Relaxed surfaces of Cu2SiZnTe2Se2 (C2)

Miller indices refer to the conventional cell with roughly a = 8.1 Å, b = 11.5 Å, c = 5.7 Å, beta = 135.0°. A slab's termination, or an adsorbate's site, needn't be the most stable one. Unless it was free, the lattice is the bulk crystal's, which may come from another functional.

A (11-1) slab (6 Cu, 6 Se, 3 Si, 6 Te and 3 Zn atoms), relaxed in r2SCAN+rVV10 with the first 10 atoms held:
24
Lattice="5.7556 0 0 -2.851 6.3508 0 0 0 28.9233" pbc="T T F"
Se 1.56 0.826 11.517
Cu 0.054 2.631 12.268
Te 1.468 4.645 12.904
Cu 2.931 0.352 13.429
Se 4.303 2.178 14.169
Si 2.958 3.977 14.818
Te -1.308 5.918 15.403
Zn 0.08 1.621 16.019
Se 1.614 3.445 16.655
Cu 0.107 5.249 17.406
Te 1.941 1.995 7.36
Cu -0.147 1.075 8.211
Cu 0.45 3.569 8.614
Se 1.343 5.828 9.075
Si 2.843 1.301 9.631
Te -1.371 3.235 10.258
Zn 2.958 5.343 10.926
Te 4.371 0.942 18.025
Cu 2.823 2.857 18.731
Se -1.481 4.736 19.144
Si 0.11 0.218 19.956
Zn 0.45 4.316 20.488
Te 1.594 2.058 20.801
Se 1.735 5.927 21.658

A (001) slab (12 Cu, 12 Se, 6 Si, 12 Te and 6 Zn atoms), relaxed in r2SCAN+rVV10:
48
Lattice="8.1854 0 0 0 11.317 0 0 0 26.4245" pbc="T T F"
Se 4.48 4.499 7.223
Se 0.195 10.013 7.446
Cu 2.835 3.115 7.794
Te 2.207 7.055 8.745
Zn 2.128 9.707 8.828
Te 5.92 1.471 8.855
Te 6.228 7.301 8.89
Si 4.317 5.659 9.129
Te 1.877 1.436 9.226
Si 7.879 11.305 9.19
Cu 3.962 0.077 9.7
Cu 0.098 6.208 9.852
Cu 1.727 8.395 10.903
Cu 6.066 2.897 10.971
Se 4.21 4.421 11.122
Zn 6.268 8.563 11.135
Se 0.026 10.084 11.198
Zn 2.163 3.102 11.263
Se 8.148 4.298 11.258
Se 4.057 9.776 11.407
Te 6.142 1.475 13.095
Te 1.968 7.114 13.084
Si 8.146 5.569 13.203
Cu 4.084 5.704 13.16
Si 4.164 11.227 13.222
Cu 0.041 0.045 13.264
Te 2.156 1.456 13.341
Te 6.168 7.133 13.329
Se 0.067 4.118 15.017
Se 4.099 4.426 15.226
Zn 1.961 8.761 15.161
Se 4.162 9.956 15.167
Zn 6.042 2.904 15.29
Se 8.1 10.08 15.303
Cu 2.397 2.737 15.522
Cu 6.245 8.555 15.453
Cu 4.026 0.549 16.573
Cu 0.162 5.736 16.724
Si 4.431 5.646 17.235
Te 2.248 7.095 17.199
Si 7.993 0 17.296
Te 6.082 1.643 17.534
Zn 1.997 4.049 17.597
Te 6.39 7.13 17.569
Te 1.917 1.397 17.679
Cu 1.289 8.773 18.63
Se 3.93 4.355 18.978
Se 7.83 10.158 19.201

A (11-1) slab (12 Cu, 12 Se, 6 Si, 12 Te and 6 Zn atoms), relaxed in r2SCAN+rVV10 with the first 22 atoms held:
48
Lattice="5.7556 0 0 0.0536 12.7015 0 0 0 29.6742" pbc="T T F"
Se 1.56 0.826 11.517
Se 4.465 7.177 11.517
Cu 0.054 2.631 12.268
Cu 2.958 8.982 12.268
Te 1.468 4.645 12.904
Te 4.373 10.996 12.904
Cu 2.931 0.352 13.429
Cu 0.08 6.703 13.429
Se 4.303 2.178 14.169
Se 1.452 8.529 14.169
Si 2.958 3.977 14.818
Si 0.107 10.328 14.818
Te 4.448 5.918 15.403
Te 1.597 12.269 15.403
Zn 0.08 1.621 16.019
Zn 2.985 7.972 16.019
Se 1.614 3.445 16.655
Se 4.518 9.795 16.655
Cu 0.107 5.249 17.406
Cu 3.012 11.6 17.406
Te 4.373 0.912 18.043
Te 1.522 7.263 18.043
Te 1.839 2.018 7.476
Te 4.573 8.21 7.489
Cu 5.371 1.523 8.479
Cu 3.415 10.03 8.685
Cu 0.517 3.799 8.757
Se 1.428 5.946 8.977
Se 4.284 12.244 9.081
Si 5.73 7.66 9.544
Si 2.879 1.341 9.641
Te 4.354 3.302 10.317
Te 1.53 9.588 10.256
Zn 2.89 5.471 10.809
Zn 0.141 11.671 10.863
Cu 5.699 9.175 18.686
Cu 2.703 2.855 18.768
Se 4.203 4.736 19.13
Se 1.447 11.031 19.171
Si 0.14 0.159 19.93
Si 3.032 6.6 19.96
Zn 0.598 4.569 20.084
Cu 3.58 1.307 20.494
Zn 3.358 10.548 20.483
Te 4.579 8.369 20.841
Te 1.303 2.175 20.947
Se 1.76 5.892 21.651
Se 4.623 12.228 21.687

A (110) slab (6 Cu, 6 Se, 3 Si, 6 Te and 3 Zn atoms), relaxed in r2SCAN+rVV10 with the first 10 atoms held:
24
Lattice="5.7669 0 0 2.8567 6.3482 0 0 0 29.0838" pbc="T T F"
Cu 2.964 1.118 11.694
Te 7.315 5.489 12.26
Zn 5.847 3.438 12.874
Se 1.489 1.558 13.623
Si 2.964 6.124 14.24
Te 4.379 4.15 14.892
Cu 2.99 2.093 15.418
Se 4.491 0.327 16.043
Cu 5.874 4.857 16.824
Te 1.602 2.88 17.39
Te 4.562 1.849 7.029
Zn 6.279 6.291 8.257
Se 7.264 4.109 8.461
Si 5.801 2.45 9.064
Te 1.431 0.435 9.795
Cu 2.931 4.679 10.264
Se 4.437 2.932 10.943
Zn 5.808 0.892 18.031
Se 4.374 5.327 18.67
Si 3.019 3.555 19.362
Te 4.295 1.493 20.133
Cu 6.15 5.425 20.133
Cu 6.123 2.907 20.865
Se 2.058 4.307 21.318

A (20-1) slab (6 Cu, 6 Se, 3 Si, 6 Te and 3 Zn atoms), relaxed in r2SCAN+rVV10 with the first 8 atoms held:
24
Lattice="6.9614 0 0 -2.2376 6.5919 0 0 0 24.518" pbc="T T F"
Si 6.911 0.026 11.248
Se 2.142 0.839 11.223
Cu 2.346 3.298 11.248
Se 4.609 4.281 11.272
Zn 3.278 0.13 13.294
Te 5.751 0.92 13.292
Cu 5.603 3.453 13.294
Te 1.087 4.127 13.295
Se 2.162 0.911 6.886
Se 4.564 3.911 7.126
Cu -1.912 6.194 7.677
Si 2.753 2.791 8.037
Cu 3.22 0.611 9.029
Te 5.768 0.939 9.195
Zn -1.164 3.568 9.233
Te 1.248 4.453 9.173
Se 2.178 0.988 15.308
Se 4.488 4.194 15.272
Si 2.328 3.326 15.358
Cu 6.712 0.144 15.563
Cu 3.826 0.033 16.669
Zn 5.918 2.923 16.747
Te 1.188 4.194 17.396
Te 5.874 0.701 17.881
